Relaxed structures from a DFT study of these cases:
- tricarbonyl(trimethylenemethane)ruthenium adsorbed on a full inhibitor layer of ethanol (bound by EtOH → C2H5O* + ½ H2; 4.7 per nm²) on bare Cu(111)
- the reaction Ru(tmm)(CO)3 → Ru(tmm)(CO)2* + CO* (Ru(tmm)(CO)3 = tricarbonyl(trimethylenemethane)ruthenium) at a full inhibitor layer of ethanol (bound by EtOH → C2H5O* + ½ H2; 4.7 per nm²) on bare Cu(111)
- tricarbonyl(trimethylenemethane)ruthenium adsorbed on a full inhibitor layer of ethanol (bound by EtOH → C2H5O* + ½ H2; 4.7 per nm²), less one molecule per cell, on bare Cu(111)
- the reaction Ru(tmm)(CO)3 → Ru(tmm)(CO)2* + CO* (Ru(tmm)(CO)3 = tricarbonyl(trimethylenemethane)ruthenium) at a full inhibitor layer of ethanol (bound by EtOH → C2H5O* + ½ H2; 4.7 per nm²), less one molecule per cell, on bare Cu(111)

They can include metastable forms and reference structures, such as a clean host or a free molecule. Learned potentials proposed many of the starting structures, and made any amorphous part.

A slab (C21Cu108H41O10Ru), relaxed in r2SCAN+rVV10 with the first 54 atoms held:
181
Lattice="13.0813 0 0 -6.5407 11.3288 0 0 0 27.5" pbc="T T F"
Cu 2.907 0 6
Cu 7.267 0 6
Cu 11.628 0 6
Cu 0.727 1.259 6
Cu 5.087 1.259 6
Cu 9.448 1.259 6
Cu -1.454 2.518 6
Cu 2.907 2.518 6
Cu 7.267 2.518 6
Cu 0.727 3.776 6
Cu 5.087 3.776 6
Cu 9.448 3.776 6
Cu -1.454 5.035 6
Cu 2.907 5.035 6
Cu 7.267 5.035 6
Cu -3.634 6.294 6
Cu 0.727 6.294 6
Cu 5.087 6.294 6
Cu -1.454 7.553 6
Cu 2.907 7.553 6
Cu 7.267 7.553 6
Cu -3.634 8.811 6
Cu 0.727 8.811 6
Cu 5.087 8.811 6
Cu -5.814 10.07 6
Cu -1.453 10.07 6
Cu 2.907 10.07 6
Cu 1.454 0 8.055
Cu 5.814 0 8.055
Cu 10.174 0 8.055
Cu -0.727 1.259 8.055
Cu 3.634 1.259 8.055
Cu 7.994 1.259 8.055
Cu 1.454 2.518 8.055
Cu 5.814 2.518 8.055
Cu 10.174 2.518 8.055
Cu -0.727 3.776 8.055
Cu 3.634 3.776 8.055
Cu 7.994 3.776 8.055
Cu -2.907 5.035 8.055
Cu 1.454 5.035 8.055
Cu 5.814 5.035 8.055
Cu -0.727 6.294 8.055
Cu 3.634 6.294 8.055
Cu 7.994 6.294 8.055
Cu -2.907 7.553 8.055
Cu 1.454 7.553 8.055
Cu 5.814 7.553 8.055
Cu -5.087 8.811 8.055
Cu -0.727 8.811 8.055
Cu 3.634 8.811 8.055
Cu -2.907 10.07 8.055
Cu 1.454 10.07 8.055
Cu 5.814 10.07 8.055
Cu 2.179 1.247 10.083
Cu 6.511 1.248 10.087
Cu 10.895 1.241 10.132
Cu -0.025 2.529 10.127
Cu 4.346 2.494 10.086
Cu 8.721 2.505 10.082
Cu 2.176 3.76 10.119
Cu 6.546 3.784 10.098
Cu 10.884 3.755 10.082
Cu 0.001 5.026 10.079
Cu 4.334 5.015 10.092
Cu 8.713 5.018 10.13
Cu -2.202 6.303 10.122
Cu 2.175 6.283 10.112
Cu 6.546 6.281 10.081
Cu 0.006 7.543 10.138
Cu 8.711 7.534 10.083
Cu 4.352 7.552 10.113
Cu -2.18 8.804 10.081
Cu 2.157 8.794 10.117
Cu 6.534 8.788 10.115
Cu -0.006 10.036 10.11
Cu -4.38 10.082 10.123
Cu 4.351 10.054 10.107
Cu -2.181 11.31 10.129
Cu 2.192 11.324 10.114
Cu 6.522 11.308 10.077
Cu 7.247 0.026 12.077
Cu 11.609 0.024 12.136
Cu 0.709 1.253 12.057
Cu 2.89 2.529 12.121
Cu 7.238 2.502 12.084
Cu 5.094 3.763 12.088
Cu 9.418 3.792 12.125
Cu -1.476 5.021 12.059
Cu 0.684 6.284 12.127
Cu 5.086 6.253 12.081
Cu 7.254 7.554 12.118
Cu -3.652 8.807 12.06
Cu -1.483 10.096 12.146
Cu 2.89 10.108 12.129
Cu 9.384 1.218 12.183
Cu 5.149 1.261 12.184
Cu -1.412 2.515 12.19
Cu 0.695 3.715 12.169
Cu 2.995 5.012 12.179
Cu 7.211 4.953 12.19
Cu -3.6 6.284 12.19
Cu -1.498 7.481 12.158
Cu 2.943 7.487 12.152
Cu 5.075 8.724 12.16
Cu 0.747 8.815 12.225
Cu -5.779 10.056 12.162
Cu -3.681 11.271 12.178
O 3.615 1.272 13.507
O 10.127 2.535 13.525
O 1.473 5.036 13.494
O 7.929 6.284 13.525
O -0.864 8.785 13.524
O 5.772 10.067 13.514
O 2.389 8.788 13.559
H 0.069 0.919 14.766
H 7.982 3.488 14.82
H 5.633 6.835 14.793
C 3.599 1.429 14.917
C 9.973 2.68 14.93
H 4.375 3.431 14.87
C 1.432 5.007 14.914
C 7.747 6.448 14.926
H -2.686 7.402 14.911
C -0.972 8.693 14.934
C 5.912 10.218 14.92
H -5.18 11.043 14.899
H 2.932 11.046 14.86
H 8.04 1.733 15.018
H -0.263 3.696 15.04
H -0.681 5.415 15.014
C 2.553 8.932 14.958
H -3.084 9.123 15.004
H 5.612 2.183 15.077
H 6.041 5.141 15.091
H 1.239 10.63 15.113
H 2.585 1.712 15.225
H 10.442 3.624 15.235
H 8.027 7.473 15.197
H 3.579 8.648 15.227
C 8.511 2.671 15.321
H 2.141 4.25 15.272
H 1.767 5.981 15.293
C 6.317 6.17 15.333
H -0.283 7.914 15.288
H 6.241 9.261 15.346
C -6.18 11.311 15.255
H 3.828 0.457 15.376
H 10.513 1.863 15.428
C 4.597 2.476 15.359
C 0.037 4.685 15.401
C -2.384 8.356 15.353
H -0.656 9.645 15.375
C 2.262 10.355 15.382
H 4.934 10.456 15.35
H 8.434 5.769 15.45
H 1.878 8.239 15.474
H 0.401 0.155 16.334
H 4.562 2.625 16.442
H 8.394 2.789 16.403
H 6.183 6.33 16.406
H -2.461 8.276 16.442
H -0.009 4.686 16.494
H 2.386 10.487 16.461
O -0.78 11.255 17.406
O -4.992 9.09 17.475
O 1.829 2.412 17.774
C -1.794 11.246 17.937
C -4.384 9.918 17.976
C 2.325 1.462 18.174
Ru -3.412 11.242 18.961
H -3.251 8.94 20.644
H -1.612 9.77 20.621
C -2.69 9.864 20.574
C 3.989 0.937 20.76
H 5.07 0.898 20.811
C -4.704 11.175 20.791
H -5.311 10.281 20.867
H 1.336 0.781 21.008
H 3.536 1.896 20.977
C -3.297 11.075 21.03

A slab (C21Cu108H41O10Ru), relaxed in r2SCAN+rVV10 with the first 54 atoms held:
181
Lattice="13.0813 0 0 -6.5407 11.3288 0 0 0 27.5" pbc="T T F"
Cu 2.907 0 6
Cu 7.267 0 6
Cu 11.628 0 6
Cu 0.727 1.259 6
Cu 5.087 1.259 6
Cu 9.448 1.259 6
Cu -1.454 2.518 6
Cu 2.907 2.518 6
Cu 7.267 2.518 6
Cu 0.727 3.776 6
Cu 5.087 3.776 6
Cu 9.448 3.776 6
Cu -1.454 5.035 6
Cu 2.907 5.035 6
Cu 7.267 5.035 6
Cu -3.634 6.294 6
Cu 0.727 6.294 6
Cu 5.087 6.294 6
Cu -1.454 7.553 6
Cu 2.907 7.553 6
Cu 7.267 7.553 6
Cu -3.634 8.811 6
Cu 0.727 8.811 6
Cu 5.087 8.811 6
Cu -5.814 10.07 6
Cu -1.453 10.07 6
Cu 2.907 10.07 6
Cu 1.454 0 8.055
Cu 5.814 0 8.055
Cu 10.174 0 8.055
Cu -0.727 1.259 8.055
Cu 3.634 1.259 8.055
Cu 7.994 1.259 8.055
Cu 1.454 2.518 8.055
Cu 5.814 2.518 8.055
Cu 10.174 2.518 8.055
Cu -0.727 3.776 8.055
Cu 3.634 3.776 8.055
Cu 7.994 3.776 8.055
Cu -2.907 5.035 8.055
Cu 1.454 5.035 8.055
Cu 5.814 5.035 8.055
Cu -0.727 6.294 8.055
Cu 3.634 6.294 8.055
Cu 7.994 6.294 8.055
Cu -2.907 7.553 8.055
Cu 1.454 7.553 8.055
Cu 5.814 7.553 8.055
Cu -5.087 8.811 8.055
Cu -0.727 8.811 8.055
Cu 3.634 8.811 8.055
Cu -2.907 10.07 8.055
Cu 1.454 10.07 8.055
Cu 5.814 10.07 8.055
Cu 2.18 1.244 10.081
Cu 6.516 1.25 10.09
Cu 10.896 1.246 10.129
Cu -0.023 2.529 10.127
Cu 4.349 2.49 10.091
Cu 8.723 2.504 10.084
Cu 2.181 3.756 10.12
Cu 6.548 3.784 10.101
Cu 10.887 3.76 10.082
Cu 0.009 5.025 10.082
Cu 4.334 5.011 10.092
Cu 8.714 5.023 10.13
Cu -2.199 6.301 10.114
Cu 2.173 6.278 10.117
Cu 6.546 6.28 10.079
Cu -0.004 7.534 10.141
Cu 4.35 7.547 10.118
Cu 8.718 7.55 10.106
Cu -2.192 8.802 10.089
Cu 2.173 8.793 10.089
Cu 6.529 8.79 10.114
Cu -0.011 10.042 10.099
Cu -4.378 10.064 10.148
Cu 4.348 10.055 10.111
Cu -2.185 11.313 10.112
Cu 2.194 11.323 10.115
Cu 6.523 11.308 10.076
Cu 7.248 0.011 12.088
Cu 11.597 0.025 12.125
Cu 0.706 1.256 12.059
Cu 2.902 2.52 12.135
Cu 7.242 2.501 12.087
Cu 5.097 3.76 12.095
Cu 9.423 3.789 12.124
Cu -1.462 5.029 12.059
Cu 5.078 6.248 12.085
Cu 7.239 7.554 12.109
Cu -3.678 8.812 12.149
Cu -1.411 10.087 12.127
Cu 2.885 10.092 12.14
Cu 9.377 1.209 12.184
Cu 5.153 1.253 12.181
Cu -1.405 2.52 12.185
Cu 0.706 3.72 12.163
Cu 2.985 5.004 12.182
Cu 7.211 4.956 12.195
Cu -3.581 6.271 12.169
Cu 0.676 6.301 12.162
Cu -1.451 7.509 12.181
Cu 2.931 7.489 12.154
Cu 5.057 8.717 12.16
Cu 0.706 8.807 12.152
Cu -5.799 10.069 12.172
Cu -3.692 11.296 12.151
O 3.634 1.218 13.519
O 10.144 2.519 13.512
O 1.465 5.017 13.51
O 7.98 6.309 13.509
O 2.2 8.774 13.534
O -2.195 8.868 13.522
O 5.734 10.061 13.506
H -0.269 0.98 14.832
H 5.739 6.965 14.806
C 3.614 1.342 14.935
C 10.037 2.648 14.922
H 8.123 3.631 14.86
C 1.461 4.862 14.926
C 7.847 6.537 14.903
C 2.199 8.866 14.949
C -2.079 8.971 14.932
C 5.736 10.224 14.915
H 8.031 1.877 15.038
H 5.248 2.746 14.987
H 0.839 10.532 15.017
H 2.542 10.989 14.99
H -5.435 11.214 15.035
H 3.563 4.436 15.066
H -0.714 7.328 15.098
H 8.163 7.568 15.116
H 5.728 1.064 15.228
H 2.822 2.046 15.217
H 10.606 3.535 15.233
H 1.137 3.841 15.169
H 6.117 5.28 15.175
H -1.337 9.742 15.173
C 0.067 0.062 15.326
C 8.588 2.766 15.343
H 3.16 6.144 15.255
H -2.405 6.871 15.305
H 3.197 8.595 15.32
H -3.042 9.306 15.341
H 4.704 10.383 15.254
H 3.355 0.368 15.373
H 10.503 1.771 15.392
H 0.72 5.55 15.353
H 8.529 5.863 15.44
C 6.422 6.313 15.362
H 1.488 8.133 15.353
H 6.095 9.292 15.374
C 1.83 10.264 15.396
C 4.956 1.803 15.459
C 2.836 5.129 15.498
C -1.667 7.644 15.532
H 0.025 0.221 16.408
H 8.5 2.879 16.428
H 6.319 6.524 16.43
H 4.924 1.95 16.543
H 1.819 10.344 16.485
H 2.837 5.006 16.584
H -1.546 7.718 16.617
H -5.431 9.463 17.132
H -3.944 8.384 17.203
O 1.977 1.831 17.744
C -4.622 9.051 17.722
O -0.819 10.419 17.724
C 2.362 0.852 18.194
C -1.857 10.488 18.201
Ru -3.583 10.562 19.025
C -4.803 8.876 19.128
H 6.661 10.317 19.236
H -2.934 7.799 19.349
C -3.627 8.473 19.837
C -5.585 9.885 19.773
C 3.541 0.069 20.641
H -3.658 8.426 20.918
H -5.667 9.872 20.852
O 3.873 0.532 21.632

A slab (C21Cu108H41O10Ru), relaxed in r2SCAN+rVV10 with the first 54 atoms held:
181
Lattice="13.0813 0 0 -6.5407 11.3288 0 0 0 27.5" pbc="T T F"
Cu 2.907 0 6
Cu 7.267 0 6
Cu 11.628 0 6
Cu 0.727 1.259 6
Cu 5.087 1.259 6
Cu 9.448 1.259 6
Cu -1.454 2.518 6
Cu 2.907 2.518 6
Cu 7.267 2.518 6
Cu 0.727 3.776 6
Cu 5.087 3.776 6
Cu 9.448 3.776 6
Cu -1.454 5.035 6
Cu 2.907 5.035 6
Cu 7.267 5.035 6
Cu -3.634 6.294 6
Cu 0.727 6.294 6
Cu 5.087 6.294 6
Cu -1.454 7.553 6
Cu 2.907 7.553 6
Cu 7.267 7.553 6
Cu -3.634 8.811 6
Cu 0.727 8.811 6
Cu 5.087 8.811 6
Cu -5.814 10.07 6
Cu -1.453 10.07 6
Cu 2.907 10.07 6
Cu 1.454 0 8.055
Cu 5.814 0 8.055
Cu 10.174 0 8.055
Cu -0.727 1.259 8.055
Cu 3.634 1.259 8.055
Cu 7.994 1.259 8.055
Cu 1.454 2.518 8.055
Cu 5.814 2.518 8.055
Cu 10.174 2.518 8.055
Cu -0.727 3.776 8.055
Cu 3.634 3.776 8.055
Cu 7.994 3.776 8.055
Cu -2.907 5.035 8.055
Cu 1.454 5.035 8.055
Cu 5.814 5.035 8.055
Cu -0.727 6.294 8.055
Cu 3.634 6.294 8.055
Cu 7.994 6.294 8.055
Cu -2.907 7.553 8.055
Cu 1.454 7.553 8.055
Cu 5.814 7.553 8.055
Cu -5.087 8.811 8.055
Cu -0.727 8.811 8.055
Cu 3.634 8.811 8.055
Cu -2.907 10.07 8.055
Cu 1.454 10.07 8.055
Cu 5.814 10.07 8.055
Cu 2.163 1.259 10.067
Cu 10.926 1.253 10.08
Cu -0.033 2.521 10.126
Cu 4.337 2.48 10.089
Cu 8.722 2.523 10.097
Cu 6.539 3.761 10.067
Cu -0.022 5.005 10.106
Cu 4.345 5.027 10.081
Cu 8.725 5.024 10.116
Cu 2.173 6.269 10.086
Cu 6.529 6.272 10.126
Cu -0.01 7.546 10.116
Cu 4.352 7.544 10.093
Cu 8.728 7.532 10.092
Cu -2.191 8.784 10.067
Cu 2.178 8.789 10.114
Cu 6.551 8.783 10.089
Cu -4.381 10.054 10.117
Cu 0 10.052 10.094
Cu 4.336 10.081 10.103
Cu -2.175 11.303 10.079
Cu 2.17 11.323 10.075
Cu 6.52 11.309 10.113
Cu 6.529 1.242 10.153
Cu 2.16 3.76 10.17
Cu 10.891 3.756 10.194
Cu -2.183 6.265 10.173
Cu 9.459 1.263 12.049
Cu 5.059 3.735 12.024
Cu 5.078 8.79 12.04
Cu 7.252 0 12.149
Cu 0.694 1.274 12.072
Cu 7.23 2.44 12.136
Cu 7.206 5.005 12.113
Cu 0.709 6.27 12.073
Cu 5.122 6.276 12.138
Cu 7.262 7.538 12.131
Cu 2.884 7.556 12.133
Cu -3.639 8.823 12.111
Cu -1.456 10.05 12.07
Cu 2.917 10.06 12.123
Cu -3.681 11.305 12.056
Cu 11.607 0.018 12.215
Cu 5.104 1.206 12.184
Cu 2.886 2.495 12.167
Cu 0.722 3.76 12.245
Cu 9.463 3.791 12.207
Cu 2.887 4.998 12.151
Cu -3.636 6.304 12.172
Cu -1.433 7.548 12.156
Cu 0.737 8.751 12.167
Cu -5.77 10.056 12.175
Cu -1.44 5.024 12.298
Cu 11.618 2.521 12.383
O 7.804 3.724 13.526
O 3.685 6.325 13.532
O 5.851 9.942 13.545
O 3.573 1.113 13.551
C 10.693 1.242 13.591
O -1.999 8.886 13.625
O 1.509 10.151 13.581
O 8.203 6.797 13.701
H -2.358 6.151 14.143
H 5.296 4.365 14.311
C 1.399 3.875 14.402
H 5.57 2.641 14.631
Ru -0.475 3.785 14.601
H 5.883 8.188 14.604
H 8.03 8.642 14.637
C 3.007 0.548 14.745
H 1.938 0.777 14.75
O 10.561 0.96 14.723
H 8.178 1.287 14.656
O 2.514 3.777 14.737
C -1.44 5.883 14.665
H -0.717 6.685 14.74
H -0.277 8.716 14.729
H 4.36 9.079 14.662
C 5.452 9.194 14.694
H -1.015 10.309 14.732
H -3.445 10.785 14.683
C 8.497 7.661 14.801
H -3.513 7.837 14.818
C -1.239 9.239 14.785
C 5.835 3.651 14.949
C 7.321 3.889 14.859
H 9.775 4.037 14.918
H 2.196 8.037 14.866
H 1.474 6.437 15.017
C 3.614 6.437 14.952
C 1.672 10.489 14.961
H 6.612 0.603 15.072
H 7.564 4.904 15.169
H 2.733 10.431 15.218
C 7.683 0.538 15.273
H 4.455 7.038 15.306
H 3.716 5.446 15.393
C 2.303 7.066 15.35
C -0.128 2.189 15.487
H 7.851 3.193 15.517
C 10.586 3.934 15.624
H 1.152 9.747 15.576
C -1.613 5.031 15.812
C 3.652 1.051 16.017
H 5.478 3.79 15.974
C 5.858 9.821 16.005
H 6.927 10.038 16.023
H 4.708 0.781 16.064
H 3.561 2.132 16.102
H 6.992 6.842 16.134
C 8.056 7.095 16.134
C -1.882 8.95 16.13
H -2.841 9.455 16.245
H 5.319 10.747 16.182
H 7.857 0.784 16.325
O 0.116 1.368 16.258
H -2.025 7.884 16.307
H 10.467 3.196 16.408
H 8.628 6.202 16.393
H 2.235 7.2 16.434
C -0.442 4.782 16.581
H 0.312 5.553 16.659
H 5.635 9.125 16.819
H 3.148 0.595 16.873
H 8.223 7.839 16.918
H -1.212 9.333 16.907
H -0.494 4.078 17.404

A slab (C21Cu108H41O10Ru), relaxed in r2SCAN+rVV10 with the first 54 atoms held:
181
Lattice="13.0813 0 0 -6.5407 11.3288 0 0 0 27.5" pbc="T T F"
Cu 2.907 0 6
Cu 7.267 0 6
Cu 11.628 0 6
Cu 0.727 1.259 6
Cu 5.087 1.259 6
Cu 9.448 1.259 6
Cu -1.454 2.518 6
Cu 2.907 2.518 6
Cu 7.267 2.518 6
Cu 0.727 3.776 6
Cu 5.087 3.776 6
Cu 9.448 3.776 6
Cu -1.454 5.035 6
Cu 2.907 5.035 6
Cu 7.267 5.035 6
Cu -3.634 6.294 6
Cu 0.727 6.294 6
Cu 5.087 6.294 6
Cu -1.454 7.553 6
Cu 2.907 7.553 6
Cu 7.267 7.553 6
Cu -3.634 8.811 6
Cu 0.727 8.811 6
Cu 5.087 8.811 6
Cu -5.814 10.07 6
Cu -1.453 10.07 6
Cu 2.907 10.07 6
Cu 1.454 0 8.055
Cu 5.814 0 8.055
Cu 10.174 0 8.055
Cu -0.727 1.259 8.055
Cu 3.634 1.259 8.055
Cu 7.994 1.259 8.055
Cu 1.454 2.518 8.055
Cu 5.814 2.518 8.055
Cu 10.174 2.518 8.055
Cu -0.727 3.776 8.055
Cu 3.634 3.776 8.055
Cu 7.994 3.776 8.055
Cu -2.907 5.035 8.055
Cu 1.454 5.035 8.055
Cu 5.814 5.035 8.055
Cu -0.727 6.294 8.055
Cu 3.634 6.294 8.055
Cu 7.994 6.294 8.055
Cu -2.907 7.553 8.055
Cu 1.454 7.553 8.055
Cu 5.814 7.553 8.055
Cu -5.087 8.811 8.055
Cu -0.727 8.811 8.055
Cu 3.634 8.811 8.055
Cu -2.907 10.07 8.055
Cu 1.454 10.07 8.055
Cu 5.814 10.07 8.055
Cu 6.563 1.239 10.105
Cu 2.16 1.253 10.077
Cu -0.011 2.502 10.128
Cu 4.331 2.496 10.066
Cu 8.729 2.52 10.125
Cu 6.544 3.762 10.069
Cu 10.88 3.753 10.132
Cu -0.016 5.002 10.075
Cu 4.346 5.032 10.067
Cu 8.726 5.023 10.14
Cu -2.208 6.291 10.128
Cu 2.167 6.272 10.111
Cu 6.541 6.273 10.129
Cu -4.356 7.545 10.122
Cu -0.015 7.536 10.107
Cu 4.356 7.554 10.093
Cu -2.19 8.779 10.074
Cu 2.191 8.787 10.091
Cu 6.554 8.787 10.102
Cu -4.377 10.048 10.136
Cu -0.001 10.059 10.072
Cu 4.342 10.076 10.107
Cu -2.203 11.3 10.068
Cu 2.177 11.314 10.107
Cu 6.53 11.318 10.118
Cu 10.905 1.251 10.172
Cu 2.165 3.768 10.155
Cu 5.07 1.233 12.05
Cu 5.054 3.729 12.023
Cu -1.454 10.073 12.038
Cu 2.912 0.006 12.11
Cu 9.437 1.237 12.147
Cu 0.703 1.265 12.13
Cu 7.189 2.435 12.123
Cu 7.204 4.995 12.14
Cu -1.489 5.076 12.115
Cu 0.69 6.262 12.113
Cu 5.105 6.275 12.098
Cu 2.898 7.538 12.139
Cu 0.723 8.749 12.076
Cu 5.091 8.787 12.071
Cu 2.927 10.02 12.143
Cu 11.603 0.01 12.194
Cu 2.943 2.507 12.167
Cu 0.738 3.808 12.187
Cu 9.491 3.79 12.238
Cu 2.915 4.995 12.173
Cu -3.618 6.314 12.207
Cu -1.429 7.549 12.171
Cu 7.268 7.528 12.161
Cu -3.607 8.837 12.179
Cu -5.77 10.016 12.177
Cu 0.666 11.309 12.167
Cu -1.447 2.539 12.257
O 2.081 1.094 13.584
O 7.717 3.691 13.561
O 3.717 6.269 13.572
O 1.496 9.861 13.575
O 5.852 10.04 13.567
O 8.202 6.753 13.727
O -2.107 9.059 13.651
C 9.03 1.249 13.931
H 5.194 3.023 14.406
C 1.167 3.953 14.373
Ru -0.719 4.07 14.359
C -1.16 2.253 14.537
H -2.374 10.917 14.518
H -1.334 6.925 14.619
H 2.11 8.209 14.643
H 5.566 8.277 14.587
H -0.748 10.286 14.616
H -4.798 8.573 14.713
C 5.358 9.346 14.723
H 4.268 9.466 14.741
C -1.803 10 14.696
O 2.243 3.935 14.818
H 9.771 5.294 14.752
C 4.324 5.957 14.831
H 5.357 6.323 14.818
H 0.405 8.605 14.794
C 1.408 9.043 14.751
H -4.454 10.764 14.803
C 1.844 0.503 14.869
C 7.18 3.761 14.881
H 4.367 4.872 14.928
C 8.563 7.522 14.874
H 6.316 1.774 14.953
H -3.431 7.51 14.98
H 0.778 0.561 15.085
O 8.818 1.299 15.052
O 11.633 1.253 15.055
C 6.019 2.815 15.101
H 6.877 4.792 15.072
C -0.772 6.198 15.191
C -2.658 4.667 15.344
H 7.974 3.519 15.593
H 0.197 6.523 15.552
H 3.686 1.266 15.711
H 9.957 3.82 15.834
C -1.472 5.2 15.936
C 2.638 1.145 15.988
H 2.543 6.224 16.012
C 3.588 6.538 16.016
H 3.627 7.628 16.027
C 1.681 9.804 16.029
H 2.686 10.229 16.043
H 5.632 2.926 16.118
H 6.842 7.021 16.101
C -2.08 9.486 16.095
H 7.025 9.683 16.064
C 5.941 9.788 16.05
C 7.932 7.01 16.153
H 0.97 10.621 16.163
H 2.246 2.124 16.255
H -1.565 8.542 16.283
H -3.146 9.341 16.272
H 5.68 10.814 16.291
H 8.262 5.995 16.375
C -0.642 4.23 16.57
H 5.537 9.138 16.832
H -1.717 10.222 16.818
H 2.59 0.503 16.872
H 0.332 4.529 16.939
H 4.047 6.173 16.94
H 1.583 9.123 16.879
H 8.232 7.65 16.988
H -1.103 3.385 17.068

A slab (C14Cu108H35O7), relaxed in r2SCAN+rVV10 with the first 54 atoms held:
164
Lattice="13.0813 0 0 -6.5407 11.3288 0 0 0 25" pbc="T T F"
Cu 2.907 0 6
Cu 7.267 0 6
Cu 11.628 0 6
Cu 0.727 1.259 6
Cu 5.087 1.259 6
Cu 9.448 1.259 6
Cu -1.454 2.518 6
Cu 2.907 2.518 6
Cu 7.267 2.518 6
Cu 0.727 3.776 6
Cu 5.087 3.776 6
Cu 9.448 3.776 6
Cu -1.454 5.035 6
Cu 2.907 5.035 6
Cu 7.267 5.035 6
Cu -3.634 6.294 6
Cu 0.727 6.294 6
Cu 5.087 6.294 6
Cu -1.454 7.553 6
Cu 2.907 7.553 6
Cu 7.267 7.553 6
Cu -3.634 8.811 6
Cu 0.727 8.811 6
Cu 5.087 8.811 6
Cu -5.814 10.07 6
Cu -1.453 10.07 6
Cu 2.907 10.07 6
Cu 1.454 0 8.056
Cu 5.814 0 8.056
Cu 10.174 0 8.056
Cu -0.727 1.259 8.056
Cu 3.634 1.259 8.056
Cu 7.994 1.259 8.056
Cu 1.454 2.518 8.056
Cu 5.814 2.518 8.056
Cu 10.174 2.518 8.056
Cu -0.727 3.776 8.056
Cu 3.634 3.776 8.056
Cu 7.994 3.776 8.056
Cu -2.907 5.035 8.056
Cu 1.454 5.035 8.056
Cu 5.814 5.035 8.056
Cu -0.727 6.294 8.056
Cu 3.634 6.294 8.056
Cu 7.994 6.294 8.056
Cu -2.907 7.553 8.056
Cu 1.454 7.553 8.056
Cu 5.814 7.553 8.056
Cu -5.087 8.811 8.056
Cu -0.727 8.811 8.056
Cu 3.634 8.811 8.056
Cu -2.907 10.07 8.056
Cu 1.454 10.07 8.056
Cu 5.814 10.07 8.056
Cu 2.17 1.24 10.092
Cu 10.899 1.237 10.091
Cu 6.558 1.251 10.126
Cu 0.001 2.488 10.086
Cu 4.333 2.498 10.079
Cu 8.706 2.527 10.089
Cu 2.186 3.764 10.13
Cu 6.546 3.778 10.11
Cu 10.875 3.77 10.09
Cu -0.006 5.01 10.055
Cu 4.349 5.035 10.09
Cu 8.706 5.034 10.134
Cu -2.195 6.289 10.128
Cu 2.182 6.278 10.089
Cu 6.526 6.264 10.142
Cu -0.007 7.548 10.114
Cu 8.725 7.543 10.099
Cu 4.359 7.552 10.126
Cu -2.179 8.789 10.093
Cu 2.179 8.789 10.111
Cu 6.536 8.795 10.105
Cu -4.373 10.051 10.134
Cu -0.005 10.057 10.112
Cu 4.35 10.063 10.112
Cu -2.191 11.298 10.097
Cu 2.162 11.314 10.084
Cu 6.538 11.321 10.105
Cu 5.088 1.248 12.087
Cu 9.452 1.261 12.058
Cu -1.451 2.528 12.106
Cu 5.057 3.735 12.064
Cu 0.688 3.776 12.101
Cu -1.428 5.007 12.12
Cu 0.699 6.234 12.081
Cu 2.867 7.546 12.141
Cu 7.242 7.565 12.102
Cu 0.709 8.708 12.148
Cu -3.654 8.817 12.144
Cu 5.052 8.779 12.144
Cu -5.781 10.07 12.149
Cu -1.449 10.097 12.132
Cu 2.92 10.082 12.112
Cu -3.613 11.315 12.143
Cu 7.237 0.024 12.192
Cu 11.585 0.073 12.153
Cu 0.673 1.298 12.153
Cu 7.219 2.45 12.171
Cu 2.926 2.523 12.184
Cu 9.542 3.759 12.156
Cu 2.855 4.959 12.169
Cu 7.197 5.02 12.24
Cu -3.56 6.279 12.175
Cu 5.098 6.266 12.163
Cu -1.417 7.49 12.185
O 2.139 1.203 13.541
O 8.084 3.657 13.49
O 3.592 6.26 13.531
O -2.137 8.826 13.538
O 1.455 9.966 13.512
O 5.79 10.098 13.509
O 8.153 6.632 13.585
H -4.717 8.328 14.745
H -0.594 1.044 14.927
C 8.136 3.627 14.906
H 2.045 4.526 14.908
C 3.495 6.117 14.942
C 8.145 7.254 14.858
H 6.011 7.445 14.874
C -1.883 8.916 14.934
C 1.738 9.874 14.905
C 5.727 10.228 14.926
H 10.814 0.487 14.953
H 4.336 0.774 14.992
C 2.235 1.233 14.956
H 3.967 2.501 15.012
H 1.342 6.142 14.982
H -0.383 7.386 14.954
H 2.806 9.652 15.036
H 8.44 0.671 15.136
H 6.482 2.275 15.115
H 6.029 3.977 15.119
H -1.17 9.731 15.111
H 8.896 2.897 15.216
C 11.818 0.284 15.336
H 1.55 2.002 15.337
H 8.462 4.612 15.259
C 2.165 5.522 15.345
H 4.314 5.473 15.285
H -2.008 6.787 15.265
H 1.179 9.03 15.328
H 5.033 9.475 15.32
H 6.717 10.004 15.343
H 1.901 0.264 15.352
C 3.651 1.527 15.394
H 3.634 7.102 15.406
H 6.846 0.022 15.532
C 6.781 3.264 15.468
H 8.942 6.822 15.477
C 6.802 7.068 15.528
C -1.323 7.615 15.463
H -2.815 9.18 15.45
C 1.379 11.162 15.606
H 6.61 6.01 15.714
H 11.802 0.378 16.426
H 2.09 5.44 16.433
H 3.733 1.533 16.485
H 6.755 7.603 16.48
H -1.136 7.674 16.539
H 6.787 3.263 16.562
H 1.654 11.127 16.664
